Relaxed structures: Ca2Pt7GaSi3

One point defect at a time was put into Ca2Pt7GaSi3: Si vacancy (5-fold site); Pt vacancy (site 2 of 4). The perfect cell has 26 atoms. Its lattice was held, and the atoms relaxed.

A neutral Si vacancy (5-fold site) in Ca2Pt7GaSi3 (I-4m2), 26-atom cell, relaxed in r2SCAN:
25
Lattice="-4.0169 -4.0169 0 -4.0169 4.0169 0 -2.0085 2.0085 -13.8182" pbc="T T T"
Pt -6.025 2.008 -13.785
Pt -2.008 2.008 -13.801
Ga -4.017 0 -13.735
Ga -4.017 4.017 -13.736
Pt -6.027 -0.056 -11.841
Pt -8.095 2.009 -11.826
Pt -3.956 2.008 -11.826
Pt -6.024 4.073 -11.841
Si -6.025 2.008 -10.634
Ca -4.017 0 -9.45
Ca -4.017 4.017 -9.448
Pt -6.025 2.008 -8.22
Pt -2.008 2.008 -8.037
Si -8.01 2.003 -6.936
Si -4.041 2.013 -6.936
Pt -4.017 0 -5.68
Pt -4.017 4.017 -5.669
Ca -6.025 2.008 -4.49
Ca -2.008 2.008 -4.494
Si -4.017 0 -3.286
Si -4.017 4.017 -3.265
Pt -4.011 -2.003 -1.961
Pt -6.02 -0.006 -1.959
Pt -2.014 0.006 -1.959
Pt -4.022 2.003 -1.961

A neutral Si vacancy (5-fold site) in Ca2Pt7GaSi3 (I-4m2), 26-atom cell, relaxed in PBEsol:
25
Lattice="-3.994 -3.994 0 -3.994 3.994 0 -1.997 1.997 -13.7636" pbc="T T T"
Ga -3.994 0 -13.676
Pt -5.991 1.997 -13.707
Pt -1.997 1.997 -13.735
Ga -3.994 3.994 -13.683
Pt -5.993 -0.057 -11.778
Pt -8.051 1.997 -11.762
Pt -3.931 1.997 -11.762
Pt -5.989 4.051 -11.778
Si -5.991 1.997 -10.555
Ca -3.994 0 -9.414
Ca -3.994 3.994 -9.412
Pt -1.997 1.997 -8.17
Pt -5.991 1.997 -8.149
Si -4.034 -2.002 -6.931
Si -3.954 2.002 -6.931
Pt -3.994 0 -5.675
Pt -3.994 3.994 -5.662
Ca -5.991 1.997 -4.486
Ca -1.997 1.997 -4.444
Si -3.994 0 -3.282
Si -3.994 3.994 -3.261
Pt -3.984 -1.991 -1.938
Pt -5.985 -0.009 -1.935
Pt -2.003 0.009 -1.935
Pt -4.004 1.991 -1.938

A neutral Pt vacancy (site 2 of 4) in Ca2Pt7GaSi3 (I-4m2), 26-atom cell, relaxed in r2SCAN:
25
Lattice="-4.0169 -4.0169 0 -4.0169 4.0169 0 -2.0085 2.0085 -13.8182" pbc="T T T"
Pt -2.008 2.008 -13.812
Pt -6.026 0.001 -11.826
Pt -8.032 2.01 -11.832
Pt -4.018 2.007 -11.832
Pt -6.025 4.016 -11.826
Si -6.025 2.008 -10.521
Si -2.008 2.008 -10.503
Ca -4.017 0 -9.298
Ca -4.017 4.017 -9.299
Pt -6.025 2.008 -8.156
Si -7.972 2.009 -6.892
Si -4.078 2.008 -6.892
Pt -4.017 0 -5.709
Pt -4.017 4.017 -5.71
Ca -6.025 2.008 -4.482
Ca -2.008 2.008 -4.502
Si -4.017 0 -3.315
Si -4.017 4.017 -3.316
Pt -4.018 -2.009 -1.991
Pt -6.026 -0.001 -1.993
Pt -2.007 0.001 -1.993
Pt -4.015 2.009 -1.991
Pt -4.017 0 -0.003
Ga -6.025 2.008 -0.003
Ga -2.008 2.008 -0.002

A neutral Pt vacancy (site 2 of 4) in Ca2Pt7GaSi3 (I-4m2), 26-atom cell, relaxed in PBEsol:
25
Lattice="-3.994 -3.994 0 -3.994 3.994 0 -1.997 1.997 -13.7636" pbc="T T T"
Ga -3.994 0 -13.761
Pt -5.991 1.997 -13.758
Pt -1.997 1.997 -13.753
Pt -5.992 -0.001 -11.774
Pt -7.988 1.998 -11.779
Pt -3.994 1.996 -11.779
Pt -5.99 3.995 -11.774
Si -5.991 1.997 -10.454
Si -1.997 1.997 -10.425
Ca -3.994 0 -9.27
Ca -3.994 3.994 -9.27
Pt -5.991 1.997 -8.095
Si -7.99 1.997 -6.899
Si -3.991 1.997 -6.899
Pt -3.994 0 -5.705
Pt -3.994 3.994 -5.705
Ca -5.991 1.997 -4.494
Ca -1.997 1.997 -4.466
Si -3.994 0 -3.317
Si -3.994 3.994 -3.318
Pt -3.994 -1.997 -1.978
Pt -5.992 0.001 -1.978
Pt -1.996 -0.001 -1.978
Pt -3.993 1.997 -1.978
Ga -1.997 1.997 -0.002
